Relaxed structures: Fm-3m ScB12(100) on Fm-3m Cu(100)

2 cells of ScB12(100) on 9 of Cu(100), with [010] along [011]; the film is strained by +2.4% and +2.4% in the plane and −1.3% along its normal. The learned potential PET-MAD placed the film on the substrate, for up to three pairs of terminations. DFT then relaxed up to 6 Å on each side of the interface, with the rest of the substrate held and the rest of the film rigid, and the same atoms of each slab alone.

The interface (72 B, 63 Cu and 6 Sc atoms), relaxed in r2SCAN+rVV10:
141
Lattice="7.5718 0 0 0 7.5718 0 0 0 35.84" pbc="T T F"
Cu 0 2.523 6.988
Cu 2.524 2.523 6.988
Cu 5.048 2.523 6.988
Cu 0 5.047 6.988
Cu 2.524 5.047 6.988
Cu 5.048 5.047 6.988
Cu 0 7.57 6.988
Cu 2.524 7.57 6.988
Cu 5.048 7.57 6.988
Cu 1.261 1.261 8.706
Cu 3.785 1.261 8.706
Cu 6.309 1.261 8.706
Cu 1.261 3.784 8.706
Cu 3.785 3.784 8.706
Cu 6.309 3.784 8.706
Cu 1.261 6.308 8.706
Cu 3.785 6.308 8.706
Cu 6.309 6.308 8.706
Cu 0.001 0.001 10.484
Cu 2.525 0.001 10.484
Cu 5.048 0.001 10.484
Cu 0.001 2.525 10.484
Cu 2.525 2.525 10.484
Cu 5.048 2.525 10.484
Cu 0.001 5.049 10.484
Cu 2.525 5.049 10.484
Cu 5.048 5.049 10.484
Cu 1.262 1.262 12.238
Cu 3.786 1.262 12.238
Cu 6.31 1.262 12.238
Cu 1.262 3.786 12.238
Cu 3.786 3.786 12.238
Cu 6.31 3.786 12.238
Cu 1.262 6.31 12.238
Cu 3.786 6.31 12.238
Cu 6.31 6.31 12.238
Cu 0.001 0.002 14.01
Cu 2.541 0.004 14.007
Cu 5.036 0.003 14.003
Cu -0.001 2.534 13.998
Cu 2.54 2.543 14.007
Cu 5.03 2.542 14.006
Cu 2.541 5.034 14.004
Cu 5.03 5.034 14.005
Cu 7.571 5.031 14.004
Cu 1.3 1.307 15.722
Cu 6.275 1.301 15.732
Cu 1.309 6.264 15.699
Cu 6.266 6.269 15.714
Cu 3.793 1.252 15.796
Cu 1.227 3.777 15.808
Cu 3.774 3.812 15.804
Cu 6.328 3.776 15.793
Cu 3.793 6.352 15.816
Cu 0.018 7.544 17.14
Cu 2.489 2.524 17.514
Cu 5.059 2.526 17.507
Cu 2.478 5.104 17.532
Cu 5.067 5.094 17.523
Cu 2.508 0.03 17.698
Cu 7.557 5.033 17.678
Cu 5.147 0.033 17.781
Cu 7.553 2.394 17.821
B 2.8 1.475 19.346
B 4.75 1.532 19.342
B 6.051 2.815 19.342
B 1.471 2.662 19.354
B 6.153 4.815 19.36
B 1.359 4.955 19.372
B 4.997 6.136 19.371
B 2.559 6.203 19.377
Sc 0.074 7.413 19.586
Sc 3.748 3.853 19.691
B 7.558 2.42 20.331
B 5.152 0.026 20.358
B 2.457 0.027 20.465
B 7.561 5.081 20.527
B 1.265 3.78 20.613
B 3.789 6.319 20.577
B 3.794 1.214 20.71
B 6.339 3.774 20.701
B 6.326 0.004 21.65
B 7.569 1.256 21.619
B 1.283 0.008 21.75
B 2.511 3.797 21.795
B 3.78 5.082 21.772
B 7.569 6.269 21.775
B 3.775 2.447 21.913
B 5.111 3.802 21.905
B 6.37 1.256 22.973
B 1.146 1.38 22.961
B 5.144 2.447 23.014
B 2.386 2.568 23.029
Sc 0.039 3.843 22.967
B 2.543 5.074 23.038
B 4.985 5.191 23.028
B 1.329 6.271 22.954
B 6.201 6.4 22.967
Sc 3.788 7.559 22.969
B 1.306 0.007 24.142
B 3.786 2.471 24.128
B 5.092 3.793 24.142
B 0 6.257 24.128
B 6.33 0 24.303
B 0.002 1.244 24.31
B 2.544 3.786 24.303
B 3.788 5.03 24.31
B 3.79 1.216 25.318
B 0.005 5.002 25.318
B 2.51 0.005 25.374
B 6.296 3.791 25.374
B 5.093 0.005 25.471
B 0 2.476 25.53
B 1.307 3.791 25.471
B 3.786 6.262 25.53
Sc 3.805 3.696 26.431
Sc 0.019 7.482 26.431
B 2.564 1.265 26.663
B 4.969 1.35 26.665
B 1.371 2.523 26.673
B 6.176 2.605 26.661
B 1.183 5.136 26.665
B 6.35 5.051 26.663
B 5.157 6.309 26.673
B 2.39 6.391 26.661
B 7.557 2.279 27.718
B 3.771 6.064 27.718
B 3.777 1.45 27.958
B 7.563 5.235 27.958
B 0.941 3.77 28.059
B 6.634 3.772 28.084
B 2.848 7.558 28.084
B 4.727 7.556 28.059
B 0.001 0.812 28.716
B 3.787 4.598 28.716
B 2.362 3.753 28.84
B 6.148 7.539 28.84
B 3.784 2.936 28.864
B 5.21 3.755 28.868
B 7.569 6.722 28.864
B 1.425 7.54 28.868

The strained slab of Fm-3m ScB12(100) alone (72 B and 6 Sc atoms), relaxed in r2SCAN+rVV10:
78
Lattice="7.5718 0 0 0 7.5718 0 0 0 23.04" pbc="T T F"
B 2.875 1.371 6.774
B 4.658 1.394 6.778
B 0.872 5.18 6.778
B 6.661 5.157 6.774
B 1.528 2.377 6.99
B 6.002 2.409 7.002
Sc 3.763 3.727 7.035
B 2.216 6.195 7.003
B 5.314 6.163 6.99
Sc 7.549 7.513 7.035
B 7.558 2.316 7.734
B 3.772 6.102 7.734
B 2.464 0.016 7.942
B 5.09 0.015 7.891
B 1.304 3.801 7.891
B 6.25 3.801 7.942
B 3.771 1.154 8.252
B 7.557 4.94 8.252
B 7.568 1.215 9.079
B 3.782 5.001 9.079
B 2.521 3.765 9.159
B 5.08 3.773 9.244
B 1.294 7.559 9.244
B 6.306 7.551 9.159
B 3.768 2.413 9.401
B 7.554 6.199 9.401
B 6.39 1.286 10.422
B 1.127 1.396 10.412
B 5.173 2.487 10.434
B 2.604 5.071 10.422
B 4.913 5.182 10.412
B 1.387 6.273 10.434
Sc 3.805 0.006 10.508
B 2.356 2.604 10.456
Sc 0.019 3.792 10.508
B 6.142 6.39 10.456
B 1.304 0.015 11.578
B 3.784 2.48 11.564
B 5.09 3.801 11.578
B 7.57 6.266 11.564
B 6.328 0.009 11.739
B 0 1.253 11.746
B 2.542 3.794 11.739
B 3.786 5.039 11.746
B 2.508 0.013 12.81
B 3.788 1.225 12.754
B 6.294 3.799 12.81
B 0.003 5.01 12.754
B 5.091 0.014 12.907
B 1.305 3.8 12.907
B 7.57 2.485 12.966
B 3.784 6.271 12.966
Sc 3.803 3.704 13.867
Sc 0.017 7.49 13.867
B 2.562 1.274 14.098
B 4.967 1.358 14.1
B 1.369 2.532 14.109
B 6.174 2.613 14.097
B 1.181 5.144 14.1
B 6.348 5.06 14.098
B 5.155 6.318 14.109
B 2.388 6.399 14.097
B 7.554 2.287 15.154
B 3.769 6.073 15.154
B 3.775 1.458 15.394
B 7.561 5.244 15.394
B 0.939 3.779 15.495
B 6.632 3.781 15.52
B 2.846 7.566 15.52
B 4.725 7.565 15.495
B 7.571 0.82 16.152
B 3.785 4.606 16.152
B 3.781 2.944 16.299
B 2.36 3.761 16.276
B 5.208 3.763 16.303
B 7.567 6.73 16.299
B 1.422 7.549 16.303
B 6.146 7.547 16.276

The interface (72 B, 63 Cu and 6 Sc atoms), relaxed in r2SCAN+rVV10:
141
Lattice="7.5718 0 0 0 7.5718 0 0 0 35.84" pbc="T T F"
Cu 0 2.523 7.052
Cu 2.524 2.523 7.052
Cu 5.048 2.523 7.052
Cu 0 5.047 7.052
Cu 2.524 5.047 7.052
Cu 5.048 5.047 7.052
Cu 0 7.57 7.052
Cu 2.524 7.57 7.052
Cu 5.048 7.57 7.052
Cu 1.261 1.261 8.77
Cu 3.785 1.261 8.77
Cu 6.309 1.261 8.77
Cu 1.261 3.784 8.77
Cu 3.785 3.784 8.77
Cu 6.309 3.784 8.77
Cu 1.261 6.308 8.77
Cu 3.785 6.308 8.77
Cu 6.309 6.308 8.77
Cu 0.001 0.001 10.547
Cu 2.525 0.001 10.547
Cu 5.048 0.001 10.547
Cu 0.001 2.525 10.547
Cu 2.525 2.525 10.547
Cu 5.048 2.525 10.547
Cu 0.001 5.049 10.547
Cu 2.525 5.049 10.547
Cu 5.048 5.049 10.547
Cu 1.262 1.262 12.301
Cu 3.786 1.262 12.301
Cu 6.31 1.262 12.301
Cu 1.262 3.786 12.301
Cu 3.786 3.786 12.301
Cu 6.31 3.786 12.301
Cu 1.262 6.31 12.301
Cu 3.786 6.31 12.301
Cu 6.31 6.31 12.301
Cu 2.523 0 14.087
Cu 5.065 0.002 14.064
Cu 7.548 0.003 14.065
Cu 2.523 2.519 14.055
Cu 5.059 2.514 14.074
Cu 7.557 2.516 14.071
Cu 2.524 5.053 14.054
Cu 5.058 5.065 14.074
Cu 7.558 5.063 14.07
Cu 1.22 1.261 15.806
Cu 3.82 1.257 15.817
Cu 1.247 3.789 15.782
Cu 3.801 3.785 15.779
Cu 6.311 3.8 15.82
Cu 1.217 6.313 15.808
Cu 3.821 6.317 15.819
Cu 6.303 1.237 15.926
Cu 6.305 6.356 15.935
Cu 2.493 7.568 17.438
Cu 2.527 2.557 17.519
Cu 2.529 4.997 17.502
Cu 0.061 2.531 17.587
Cu 4.984 2.543 17.605
Cu 0.057 5.081 17.612
Cu 4.986 5.059 17.624
Cu 5.031 0.022 17.864
Cu 7.565 0.033 17.895
B 2.533 1.418 19.188
B 6.32 2.307 19.166
B 6.316 5.203 19.199
B 2.524 6.101 19.174
B 7.251 3.763 19.309
B 3.41 7.542 19.326
B 5.385 3.762 19.37
B 1.637 7.55 19.373
B 2.533 2.836 20.101
B 2.526 4.673 20.093
B 6.313 0.969 20.17
B 6.316 6.501 20.228
B 4.877 7.531 20.242
B 1.058 3.757 20.421
B 0.207 7.539 20.383
B 4.03 3.765 20.557
B 7.568 1.266 21.546
B 3.731 2.349 21.521
B 1.262 2.444 21.531
B 1.396 5.091 21.545
B 3.603 5.18 21.544
B 0.092 6.243 21.53
B 4.878 6.4 21.547
B 4.965 1.113 21.551
Sc 6.393 3.688 21.639
Sc 2.482 7.555 21.672
B 3.858 3.739 22.616
B 6.31 6.169 22.649
B 6.308 1.256 22.779
B 2.518 2.451 22.757
B 1.253 3.736 22.79
B 7.54 7.519 22.782
B 2.519 4.958 22.884
B 5.117 7.521 22.905
B 2.518 1.173 23.867
B 5.057 3.718 23.877
B 6.304 4.959 23.867
B 1.271 7.504 23.877
B 0.039 3.726 24.035
B 3.825 7.512 24.035
B 6.303 2.405 24.051
B 2.517 6.191 24.051
B 1.318 1.2 25.186
B 3.661 1.308 25.197
B 0.112 2.419 25.178
B 4.88 2.534 25.162
Sc 2.515 3.694 25.194
B 5.104 4.985 25.186
B 7.447 5.094 25.197
B 3.897 6.205 25.178
B 1.094 6.32 25.162
Sc 6.301 7.48 25.194
B 6.283 2.355 26.224
B 2.497 6.141 26.224
B 0.013 3.693 26.39
B 3.799 7.479 26.39
B 2.511 1.157 26.527
B 5.035 3.693 26.466
B 6.297 4.943 26.527
B 1.249 7.478 26.466
B 6.289 1.103 27.405
B 2.503 4.889 27.405
B 1.199 3.725 27.697
B 3.83 3.734 27.742
B 0.044 7.52 27.742
B 4.984 7.511 27.697
B 2.508 2.258 27.87
B 6.294 6.044 27.87
Sc 6.309 3.615 28.549
Sc 2.523 7.401 28.549
B 0.944 2.312 28.632
B 4.066 2.299 28.642
B 0.28 6.085 28.642
B 4.73 6.098 28.632
B 5.391 1.3 28.871
B 7.182 1.314 28.873
B 1.605 5.086 28.871
B 3.396 5.099 28.873

The strained slab of Fm-3m ScB12(100) alone (72 B and 6 Sc atoms), relaxed in r2SCAN+rVV10:
78
Lattice="7.5718 0 0 0 7.5718 0 0 0 23.04" pbc="T T F"
B 6.304 2.822 6.635
B 2.518 6.608 6.636
B 0.137 3.585 6.827
B 3.922 7.372 6.83
B 4.899 3.568 6.868
B 1.114 7.353 6.873
B 2.517 0.668 7.023
B 6.303 4.455 7.02
B 6.296 1.313 7.554
B 1.565 3.663 7.572
B 3.466 3.653 7.596
B 2.511 5.097 7.552
B 5.351 7.45 7.572
B 7.251 7.441 7.597
B 2.5 2.148 8.021
B 6.287 5.934 8.02
B 7.358 1.315 8.945
B 3.574 5.099 8.944
B 5.215 1.263 8.956
B 1.067 2.537 8.983
B 3.943 2.474 8.965
B 1.427 5.048 8.955
B 0.158 6.26 8.962
B 4.854 6.321 8.982
Sc 6.328 3.619 9.258
Sc 2.552 7.411 9.263
B 2.513 2.365 10.027
B 6.299 6.152 10.029
B 1.224 3.738 10.245
B 3.824 3.735 10.154
B 0.04 7.52 10.151
B 5.008 7.522 10.244
B 6.306 1.137 10.354
B 2.519 4.924 10.353
B 2.513 1.194 11.314
B 5.052 3.738 11.324
B 6.299 4.98 11.314
B 1.266 7.524 11.324
B 6.297 2.426 11.498
B 0.034 3.747 11.482
B 2.511 6.212 11.498
B 3.82 7.533 11.482
B 1.313 1.22 12.633
B 3.655 1.329 12.644
B 0.106 2.44 12.625
B 4.874 2.554 12.609
Sc 2.51 3.714 12.642
B 5.099 5.006 12.633
B 7.441 5.115 12.644
B 3.892 6.226 12.625
B 1.088 6.34 12.609
Sc 6.296 7.5 12.642
B 6.278 2.375 13.671
B 2.492 6.161 13.671
B 0.008 3.714 13.837
B 3.794 7.5 13.837
B 5.03 3.713 13.913
B 1.244 7.499 13.913
B 2.506 1.177 13.974
B 6.292 4.963 13.974
B 6.284 1.123 14.852
B 2.498 4.909 14.852
B 1.193 3.746 15.144
B 4.979 7.531 15.144
B 3.825 3.755 15.189
B 0.039 7.541 15.189
B 2.502 2.279 15.317
B 6.288 6.064 15.317
Sc 6.304 3.636 15.996
Sc 2.518 7.422 15.996
B 0.939 2.332 16.08
B 4.061 2.32 16.089
B 0.275 6.106 16.089
B 4.725 6.118 16.08
B 5.386 1.321 16.318
B 7.177 1.334 16.32
B 1.6 5.107 16.318
B 3.391 5.12 16.32
